Relaxed structures from a DFT study of HfCl4 adsorbed on W(110), with half a layer of O in threefold hollows (2×1)

They can include metastable forms and reference structures, such as a clean host or a free molecule. Learned potentials proposed many of the starting structures, and made any amorphous part.

A slab (Cl4HfO8W64), relaxed in r2SCAN+rVV10 with the first 32 atoms held:
77
Lattice="10.9511 0 0 -3.6504 10.3248 0 0 0 29" pbc="T T F"
W 0.913 1.291 5
W 3.65 1.291 5
W 6.388 1.291 5
W 9.126 1.291 5
W 0 3.872 5
W 2.738 3.872 5
W 5.476 3.872 5
W 8.213 3.872 5
W -0.913 6.453 5
W 1.825 6.453 5
W 4.563 6.453 5
W 7.301 6.453 5
W -1.825 9.034 5
W 0.913 9.034 5
W 3.65 9.034 5
W 6.388 9.034 5
W 0 0 7.235
W 2.738 0 7.235
W 5.476 0 7.235
W 8.213 0 7.235
W -0.913 2.581 7.235
W 1.825 2.581 7.235
W 4.563 2.581 7.235
W 7.301 2.581 7.235
W -1.825 5.162 7.235
W 0.913 5.162 7.235
W 3.65 5.162 7.235
W 6.388 5.162 7.235
W -2.738 7.744 7.235
W 0 7.744 7.235
W 2.738 7.744 7.235
W 5.476 7.744 7.235
W 8.199 3.88 9.45
W 7.291 6.475 9.442
W 0.904 1.296 9.494
W 3.639 1.306 9.478
W 6.365 1.312 9.513
W 9.103 1.296 9.45
W -0.006 3.871 9.492
W 2.733 3.875 9.478
W 5.462 3.894 9.516
W -0.913 6.456 9.495
W 1.814 6.458 9.465
W 4.563 6.47 9.497
W -1.833 9.043 9.496
W 0.896 9.042 9.457
W 3.636 9.046 9.5
W 6.371 9.052 9.453
W 9.915 2.653 11.649
W 5.375 0.064 11.667
W 10.842 0.068 11.66
W 1.79 2.528 11.702
W 7.318 2.55 11.707
W 0.92 5.134 11.724
W 3.544 5.212 11.687
W 6.439 5.162 11.662
W 9.034 5.254 11.653
W 0.015 7.716 11.707
W 5.481 7.717 11.696
W 2.644 7.841 11.657
W 8.118 7.826 11.655
W -0.898 10.283 11.702
W 4.575 10.299 11.715
W 4.406 2.642 11.803
O 1.323 0.878 12.844
O 0.395 3.444 12.849
O -0.501 6.073 12.849
O -1.404 8.638 12.844
O 6.811 0.894 12.856
O 4.093 8.656 12.852
O 6.066 3.527 12.959
O 5.127 6.078 12.983
Cl 2.485 5.566 13.968
Cl 3.908 2.324 14.291
Hf 4.979 4.603 14.441
Cl 7.213 5.228 15.034
Cl 4.297 4.798 16.675

A slab (Cl4HfO8W64), relaxed in r2SCAN+rVV10 with the first 32 atoms held:
77
Lattice="10.9511 0 0 -3.6504 10.3248 0 0 0 29" pbc="T T F"
W 0.913 1.291 5
W 3.65 1.291 5
W 6.388 1.291 5
W 9.126 1.291 5
W 0 3.872 5
W 2.738 3.872 5
W 5.476 3.872 5
W 8.213 3.872 5
W -0.913 6.453 5
W 1.825 6.453 5
W 4.563 6.453 5
W 7.301 6.453 5
W -1.825 9.034 5
W 0.913 9.034 5
W 3.65 9.034 5
W 6.388 9.034 5
W 0 0 7.235
W 2.738 0 7.235
W 5.476 0 7.235
W 8.213 0 7.235
W -0.913 2.581 7.235
W 1.825 2.581 7.235
W 4.563 2.581 7.235
W 7.301 2.581 7.235
W -1.825 5.162 7.235
W 0.913 5.162 7.235
W 3.65 5.162 7.235
W 6.388 5.162 7.235
W -2.738 7.744 7.235
W 0 7.744 7.235
W 2.738 7.744 7.235
W 5.476 7.744 7.235
W 2.719 3.892 9.448
W 0.91 1.301 9.504
W 3.65 1.304 9.452
W 6.386 1.3 9.504
W 9.122 1.297 9.468
W -0.01 3.883 9.5
W 5.47 3.884 9.495
W 8.2 3.887 9.458
W -0.926 6.464 9.504
W 1.802 6.465 9.459
W 4.552 6.462 9.496
W 7.283 6.462 9.459
W -1.841 9.047 9.501
W 0.899 9.043 9.459
W 3.628 9.052 9.502
W 6.375 9.051 9.469
W 4.48 2.693 11.63
W 8.088 7.797 11.65
W -0.899 10.32 11.638
W 5.354 0.048 11.747
W 1.847 2.572 11.693
W 7.328 2.551 11.707
W 9.96 2.656 11.656
W 0.924 5.14 11.719
W 6.409 5.134 11.717
W 3.548 5.239 11.665
W 9.027 5.243 11.67
W -0.008 7.719 11.718
W 5.474 7.698 11.701
W 2.607 7.817 11.658
W 4.546 10.286 11.693
W 10.788 0.042 11.751
O 5.909 3.484 12.845
O 4.97 6.056 12.849
O 4.064 8.627 12.842
O 6.885 0.928 12.871
O 0.446 3.488 12.853
O -0.492 6.07 12.86
O 1.498 0.929 12.952
O -1.405 8.685 12.95
Cl 4.325 0.203 14.165
Cl 6.724 9.849 14.331
Hf -1.782 10.004 14.691
Cl -1.563 8.151 16.077
Cl 1.857 1.451 16.19

A slab (Cl4HfO8W64), relaxed in r2SCAN+rVV10 with the first 32 atoms held:
77
Lattice="10.9511 0 0 -3.6504 10.3248 0 0 0 29" pbc="T T F"
W 0.913 1.291 5
W 3.65 1.291 5
W 6.388 1.291 5
W 9.126 1.291 5
W 0 3.872 5
W 2.738 3.872 5
W 5.476 3.872 5
W 8.213 3.872 5
W -0.913 6.453 5
W 1.825 6.453 5
W 4.563 6.453 5
W 7.301 6.453 5
W -1.825 9.034 5
W 0.913 9.034 5
W 3.65 9.034 5
W 6.388 9.034 5
W 0 0 7.235
W 2.738 0 7.235
W 5.476 0 7.235
W 8.213 0 7.235
W -0.913 2.581 7.235
W 1.825 2.581 7.235
W 4.563 2.581 7.235
W 7.301 2.581 7.235
W -1.825 5.162 7.235
W 0.913 5.162 7.235
W 3.65 5.162 7.235
W 6.388 5.162 7.235
W -2.738 7.744 7.235
W 0 7.744 7.235
W 2.738 7.744 7.235
W 5.476 7.744 7.235
W 0.894 9.054 9.448
W 0.899 1.302 9.504
W 3.627 1.303 9.459
W 6.377 1.3 9.496
W 9.108 1.299 9.46
W -0.016 3.885 9.501
W 2.724 3.881 9.459
W 5.453 3.89 9.502
W 8.2 3.889 9.47
W -0.915 6.464 9.504
W 1.825 6.467 9.451
W 4.561 6.462 9.504
W 7.297 6.459 9.468
W -1.835 9.045 9.5
W 3.645 9.046 9.495
W 6.375 9.05 9.458
W 0.925 5.156 11.636
W 2.655 7.855 11.63
W 5.373 0.076 11.665
W 10.852 0.08 11.671
W 7.299 2.535 11.701
W 1.818 2.557 11.718
W 9.914 2.633 11.65
W 4.432 2.654 11.659
W 6.371 5.123 11.693
W 3.528 5.211 11.749
W 0.022 7.734 11.693
W 5.503 7.713 11.707
W 8.134 7.817 11.656
W -0.901 10.301 11.719
W 4.583 10.296 11.717
W 8.963 5.204 11.751
O 6.795 0.894 12.849
O 5.888 3.464 12.843
O 4.083 8.646 12.845
O 1.333 0.907 12.86
O 0.421 3.523 12.95
O 5.059 6.09 12.871
O -1.38 8.65 12.853
O -0.325 6.091 12.953
Cl 2.505 5.364 14.172
Cl 8.56 4.668 14.326
Hf 0.052 4.842 14.693
Cl 0.272 2.986 16.076
Cl 0.024 6.61 16.196

A slab (Cl4HfO8W64), relaxed in r2SCAN+rVV10 with the first 32 atoms held:
77
Lattice="10.9511 0 0 -3.6504 10.3248 0 0 0 29" pbc="T T F"
W 0.913 1.291 5
W 3.65 1.291 5
W 6.388 1.291 5
W 9.126 1.291 5
W 0 3.872 5
W 2.738 3.872 5
W 5.476 3.872 5
W 8.213 3.872 5
W -0.913 6.453 5
W 1.825 6.453 5
W 4.563 6.453 5
W 7.301 6.453 5
W -1.825 9.034 5
W 0.913 9.034 5
W 3.65 9.034 5
W 6.388 9.034 5
W 0 0 7.235
W 2.738 0 7.235
W 5.476 0 7.235
W 8.213 0 7.235
W -0.913 2.581 7.235
W 1.825 2.581 7.235
W 4.563 2.581 7.235
W 7.301 2.581 7.235
W -1.825 5.162 7.235
W 0.913 5.162 7.235
W 3.65 5.162 7.235
W 6.388 5.162 7.235
W -2.738 7.744 7.235
W 0 7.744 7.235
W 2.738 7.744 7.235
W 5.476 7.744 7.235
W 2.721 3.886 9.449
W 0.907 1.301 9.506
W 3.643 1.296 9.45
W 6.393 1.306 9.493
W 9.123 1.313 9.465
W -0.003 3.885 9.498
W 5.462 3.887 9.494
W 8.2 3.885 9.455
W -0.92 6.455 9.489
W 1.819 6.47 9.465
W 4.542 6.473 9.512
W 7.277 6.461 9.457
W -1.839 9.04 9.494
W 0.913 9.037 9.457
W 6.372 9.044 9.463
W 3.637 9.05 9.524
W 4.465 2.677 11.63
W 5.363 0.043 11.693
W 8.24 0.015 11.675
W 10.891 0.05 11.703
W 1.85 2.549 11.695
W 7.272 2.575 11.688
W 9.917 2.681 11.701
W 0.922 5.103 11.688
W 6.395 5.149 11.717
W 3.552 5.235 11.663
W 9.019 5.207 11.662
W -0.026 7.672 11.684
W 5.489 7.734 11.728
W 8.077 7.824 11.658
W -0.887 10.281 11.677
W 2.549 7.774 11.758
O 1.457 0.9 12.844
O 5.895 3.5 12.847
O -0.51 6.033 12.835
O -1.411 8.599 12.832
O 0.487 3.502 12.864
O 4.972 6.065 12.862
O 6.924 0.94 12.998
O 4.423 8.757 13.129
Cl 9.778 0.988 13.723
Cl 4.371 0.239 14.175
Cl 2.104 7.403 14.323
Hf 3.051 9.661 14.276
Cl 3.737 10.194 16.439

A slab (Cl4HfO8W64), relaxed in r2SCAN+rVV10 with the first 32 atoms held:
77
Lattice="10.9511 0 0 -3.6504 10.3248 0 0 0 29" pbc="T T F"
W 0.913 1.291 5
W 3.65 1.291 5
W 6.388 1.291 5
W 9.126 1.291 5
W 0 3.872 5
W 2.738 3.872 5
W 5.476 3.872 5
W 8.213 3.872 5
W -0.913 6.453 5
W 1.825 6.453 5
W 4.563 6.453 5
W 7.301 6.453 5
W -1.825 9.034 5
W 0.913 9.034 5
W 3.65 9.034 5
W 6.388 9.034 5
W 0 0 7.235
W 2.738 0 7.235
W 5.476 0 7.235
W 8.213 0 7.235
W -0.913 2.581 7.235
W 1.825 2.581 7.235
W 4.563 2.581 7.235
W 7.301 2.581 7.235
W -1.825 5.162 7.235
W 0.913 5.162 7.235
W 3.65 5.162 7.235
W 6.388 5.162 7.235
W -2.738 7.744 7.235
W 0 7.744 7.235
W 2.738 7.744 7.235
W 5.476 7.744 7.235
W 0.897 9.042 9.441
W 0.9 1.303 9.515
W 3.635 1.299 9.452
W 6.381 1.299 9.496
W 9.113 1.306 9.484
W -0.007 3.882 9.498
W 2.728 3.893 9.476
W 5.454 3.894 9.51
W 8.195 3.878 9.457
W -0.918 6.458 9.493
W 1.816 6.458 9.461
W 4.554 6.466 9.51
W 7.285 6.467 9.457
W -1.837 9.047 9.499
W 3.645 9.044 9.472
W 6.372 9.059 9.457
W 2.639 7.844 11.611
W 10.887 0.024 11.712
W 5.386 0.085 11.652
W 1.829 2.532 11.692
W 7.265 2.581 11.704
W 4.452 2.652 11.654
W 9.894 2.671 11.7
W 0.882 5.109 11.693
W 6.403 5.151 11.716
W 9.005 5.216 11.663
W 0.033 7.707 11.707
W 5.502 7.753 11.669
W 8.119 7.847 11.658
W -0.871 10.291 11.695
W 3.482 5.233 11.771
W 4.537 10.307 11.754
O -0.51 6.057 12.837
O -1.379 8.63 12.845
O 1.432 0.894 12.857
O 6.762 0.936 12.863
O 0.455 3.492 12.857
O 5.877 3.497 12.858
O 5.181 6.162 12.99
O 4.129 8.591 13.028
Cl 9.645 0.876 13.674
Cl 3.089 4.744 14.343
Hf 3.87 7.076 14.389
Cl 1.827 7.944 15.168
Cl 5.487 7.508 15.998

A slab (Cl4HfO8W64), relaxed in rev-vdW-DF2 with the first 32 atoms held:
77
Lattice="10.9873 0 0 -3.6624 10.3589 0 0 0 29.0957" pbc="T T F"
W 0.916 1.295 5.017
W 3.662 1.295 5.017
W 6.409 1.295 5.017
W 9.156 1.295 5.017
W 0 3.885 5.017
W 2.747 3.885 5.017
W 5.494 3.885 5.017
W 8.24 3.885 5.017
W -0.916 6.474 5.017
W 1.831 6.474 5.017
W 4.578 6.474 5.017
W 7.325 6.474 5.017
W -1.831 9.064 5.017
W 0.916 9.064 5.017
W 3.662 9.064 5.017
W 6.409 9.064 5.017
W 0 0 7.259
W 2.747 0 7.259
W 5.494 0 7.259
W 8.24 0 7.259
W -0.916 2.59 7.259
W 1.831 2.59 7.259
W 4.578 2.59 7.259
W 7.325 2.59 7.259
W -1.831 5.179 7.259
W 0.916 5.179 7.259
W 3.662 5.179 7.259
W 6.409 5.179 7.259
W -2.747 7.77 7.259
W 0 7.77 7.259
W 2.747 7.77 7.259
W 5.494 7.77 7.259
W 0.906 1.3 9.523
W 3.651 1.31 9.507
W 6.384 1.316 9.541
W 9.132 1.302 9.479
W -0.006 3.884 9.522
W 2.742 3.888 9.506
W 5.476 3.906 9.545
W 8.225 3.894 9.479
W -0.916 6.477 9.525
W 1.821 6.482 9.494
W 4.577 6.49 9.525
W 7.314 6.498 9.471
W -1.839 9.073 9.526
W 0.897 9.073 9.486
W 3.647 9.075 9.529
W 6.391 9.083 9.482
W 5.388 0.069 11.703
W 10.874 0.076 11.697
W 1.79 2.539 11.734
W 7.335 2.562 11.74
W 9.941 2.666 11.688
W 3.557 5.229 11.726
W 6.454 5.182 11.694
W 9.057 5.279 11.69
W 0.012 7.745 11.74
W 5.493 7.745 11.729
W 2.65 7.874 11.693
W 8.141 7.859 11.693
W -0.906 10.321 11.738
W 4.585 10.338 11.747
W 4.416 2.655 11.843
W 0.917 5.152 11.754
O 1.328 0.885 12.891
O 6.836 0.902 12.902
O 0.395 3.462 12.893
O -0.501 6.094 12.893
O -1.406 8.669 12.891
O 4.11 8.689 12.898
O 6.084 3.547 12.998
O 5.149 6.105 13.029
Cl 2.5 5.587 14.01
Cl 3.936 2.336 14.341
Hf 4.997 4.627 14.504
Cl 7.233 5.228 15.117
Cl 4.284 4.829 16.735

A slab (Cl4HfO8W64), relaxed in vdW-DF2 with the first 32 atoms held:
77
Lattice="11.2424 0 0 -3.7475 10.5994 0 0 0 29.7714" pbc="T T F"
W 0.937 1.325 5.133
W 3.747 1.325 5.133
W 6.558 1.325 5.133
W 9.369 1.325 5.133
W 0 3.975 5.133
W 2.811 3.975 5.133
W 5.622 3.975 5.133
W 8.431 3.975 5.133
W -0.937 6.625 5.133
W 1.873 6.625 5.133
W 4.684 6.625 5.133
W 7.495 6.625 5.133
W -1.874 9.274 5.133
W 0.937 9.274 5.133
W 3.747 9.274 5.133
W 6.558 9.274 5.133
W 0 0 7.428
W 2.811 0 7.428
W 5.622 0 7.428
W 8.431 0 7.428
W -0.937 2.65 7.428
W 1.873 2.65 7.428
W 4.684 2.65 7.428
W 7.495 2.65 7.428
W -1.874 5.299 7.428
W 0.937 5.299 7.428
W 3.747 5.299 7.428
W 6.558 5.299 7.428
W -2.811 7.95 7.428
W 0 7.95 7.428
W 2.811 7.95 7.428
W 5.622 7.95 7.428
W 0.93 1.331 9.747
W 3.735 1.342 9.73
W 9.343 1.333 9.703
W -0.003 3.977 9.744
W 2.81 3.982 9.729
W 8.416 3.985 9.699
W -0.937 6.63 9.746
W 1.866 6.633 9.712
W 7.485 6.652 9.687
W 0.919 9.285 9.707
W 6.537 9.294 9.706
W 6.535 1.347 9.768
W 5.601 3.995 9.776
W 4.684 6.64 9.76
W -1.879 9.286 9.751
W 3.735 9.287 9.755
W 5.503 0.068 11.979
W 11.115 0.075 11.973
W 1.851 2.585 12.008
W 7.517 2.619 12.022
W 10.153 2.721 11.963
W 0.939 5.25 12.003
W 6.624 5.306 11.955
W 3.599 5.356 12.016
W 9.254 5.403 11.957
W 0.037 7.913 12.017
W 5.642 7.917 12.019
W 8.324 8.044 11.966
W 2.711 8.052 11.961
W -0.91 10.55 12.019
W 4.707 10.57 12.029
W 4.501 2.697 12.112
O 1.359 0.894 13.17
O 6.996 0.92 13.181
O 0.408 3.538 13.157
O -0.494 6.218 13.163
O -1.434 8.855 13.169
O 4.207 8.876 13.183
O 6.214 3.666 13.271
O 5.304 6.201 13.338
Cl 2.728 5.638 14.525
Cl 4.17 2.392 14.777
Hf 5.214 4.74 14.931
Cl 7.519 5.343 15.455
Cl 4.644 4.902 17.241

A slab (Cl4HfO8W64), relaxed in rev-vdW-DF2 with the first 32 atoms held:
77
Lattice="10.9873 0 0 -3.6624 10.3589 0 0 0 29.0957" pbc="T T F"
W 0.916 1.295 5.017
W 3.662 1.295 5.017
W 6.409 1.295 5.017
W 9.156 1.295 5.017
W 0 3.885 5.017
W 2.747 3.885 5.017
W 5.494 3.885 5.017
W 8.24 3.885 5.017
W -0.916 6.474 5.017
W 1.831 6.474 5.017
W 4.578 6.474 5.017
W 7.325 6.474 5.017
W -1.831 9.064 5.017
W 0.916 9.064 5.017
W 3.662 9.064 5.017
W 6.409 9.064 5.017
W 0 0 7.259
W 2.747 0 7.259
W 5.494 0 7.259
W 8.24 0 7.259
W -0.916 2.59 7.259
W 1.831 2.59 7.259
W 4.578 2.59 7.259
W 7.325 2.59 7.259
W -1.831 5.179 7.259
W 0.916 5.179 7.259
W 3.662 5.179 7.259
W 6.409 5.179 7.259
W -2.747 7.77 7.259
W 0 7.77 7.259
W 2.747 7.77 7.259
W 5.494 7.77 7.259
W 0.902 1.308 9.543
W 3.645 1.304 9.481
W 6.402 1.302 9.525
W 9.143 1.312 9.514
W -0.008 3.894 9.527
W 2.736 3.907 9.505
W 5.471 3.906 9.538
W 8.221 3.892 9.486
W -0.922 6.479 9.523
W 1.822 6.48 9.489
W 4.568 6.486 9.539
W 7.308 6.491 9.487
W -1.846 9.077 9.529
W 0.9 9.073 9.469
W 3.658 9.075 9.5
W 6.392 9.089 9.484
W 2.644 7.871 11.65
W 10.921 0.028 11.743
W 5.398 0.09 11.689
W 1.828 2.545 11.726
W 7.283 2.592 11.736
W 4.459 2.664 11.689
W 9.922 2.689 11.738
W 0.88 5.13 11.726
W 6.416 5.172 11.749
W 9.028 5.24 11.702
W 0.029 7.736 11.739
W 5.515 7.782 11.702
W 8.143 7.88 11.698
W -0.88 10.328 11.728
W 3.49 5.255 11.811
W 4.544 10.344 11.785
O 1.438 0.901 12.901
O 6.783 0.941 12.908
O 0.454 3.508 12.902
O 5.895 3.512 12.902
O -0.51 6.081 12.883
O -1.378 8.661 12.892
O 5.194 6.186 13.03
O 4.142 8.627 13.071
Cl 9.676 0.88 13.712
Cl 3.089 4.778 14.384
Hf 3.885 7.113 14.45
Cl 1.859 7.978 15.282
Cl 5.532 7.523 16.047

A slab (Cl4HfO8W64), relaxed in vdW-DF2 with the first 32 atoms held:
77
Lattice="11.2424 0 0 -3.7475 10.5994 0 0 0 29.7714" pbc="T T F"
W 0.937 1.325 5.133
W 3.747 1.325 5.133
W 6.558 1.325 5.133
W 9.369 1.325 5.133
W 0 3.975 5.133
W 2.811 3.975 5.133
W 5.622 3.975 5.133
W 8.431 3.975 5.133
W -0.937 6.625 5.133
W 1.873 6.625 5.133
W 4.684 6.625 5.133
W 7.495 6.625 5.133
W -1.874 9.274 5.133
W 0.937 9.274 5.133
W 3.747 9.274 5.133
W 6.558 9.274 5.133
W 0 0 7.428
W 2.811 0 7.428
W 5.622 0 7.428
W 8.431 0 7.428
W -0.937 2.65 7.428
W 1.873 2.65 7.428
W 4.684 2.65 7.428
W 7.495 2.65 7.428
W -1.874 5.299 7.428
W 0.937 5.299 7.428
W 3.747 5.299 7.428
W 6.558 5.299 7.428
W -2.811 7.95 7.428
W 0 7.95 7.428
W 2.811 7.95 7.428
W 5.622 7.95 7.428
W 3.733 1.337 9.707
W 9.357 1.335 9.744
W 2.795 3.994 9.713
W 8.411 3.985 9.707
W -0.943 6.631 9.748
W 1.853 6.636 9.702
W 7.48 6.639 9.71
W 0.918 9.287 9.692
W 3.741 9.282 9.73
W 6.538 9.296 9.712
W 0.93 1.335 9.771
W 6.559 1.329 9.755
W -0.007 3.983 9.756
W 5.61 3.99 9.76
W 4.675 6.63 9.758
W -1.889 9.294 9.756
W 2.683 8.06 11.92
W 11.161 0.017 12.043
W 5.523 0.089 11.967
W 1.906 2.61 12.016
W 7.487 2.639 12.021
W 4.56 2.745 11.969
W 10.163 2.778 11.989
W 0.952 5.259 12.016
W 6.59 5.288 12.04
W 3.598 5.395 11.982
W 9.243 5.362 11.978
W 0.034 7.911 12.011
W 5.653 7.944 11.976
W 8.313 8.07 11.978
W -0.884 10.569 12.01
W 4.681 10.569 12.084
O 1.473 0.934 13.181
O 6.95 0.954 13.189
O 0.466 3.584 13.174
O 6.047 3.595 13.179
O -0.515 6.216 13.163
O -1.405 8.862 13.174
O 5.174 6.274 13.28
O 4.225 8.727 13.353
Cl 9.907 0.671 14.163
Hf 4.095 7.279 14.948
Cl 3.262 5.06 15.421
Cl 2.256 8.506 15.849
Cl 5.983 7.744 16.277
